Relaxed crystal structures

ScCo3Ge2 (P63/mmc), no spin, relaxed in r2SCAN:
{"group": "P6_3/mmc", "cell": {"a": 3.996, "c": 11.29}, "sites": [["Sc", "2b", 0, 0, 0.25], ["Co", "2a", 0, 0, 0], ["Co", "4f", "1/3", "2/3", 0.1213], ["Ge", "4f", "1/3", "2/3", 0.5932]]}

LaRh3Ge2 (P63/mmc), relaxed in r2SCAN:
{"group": "P6_3/mmc", "cell": {"a": 4.314, "c": 13.166}, "sites": [["La", "2b", 0, 0, 0.25], ["Rh", "2a", 0, 0, 0], ["Rh", "4f", "1/3", "2/3", 0.1028], ["Ge", "4f", "1/3", "2/3", 0.5858]]}
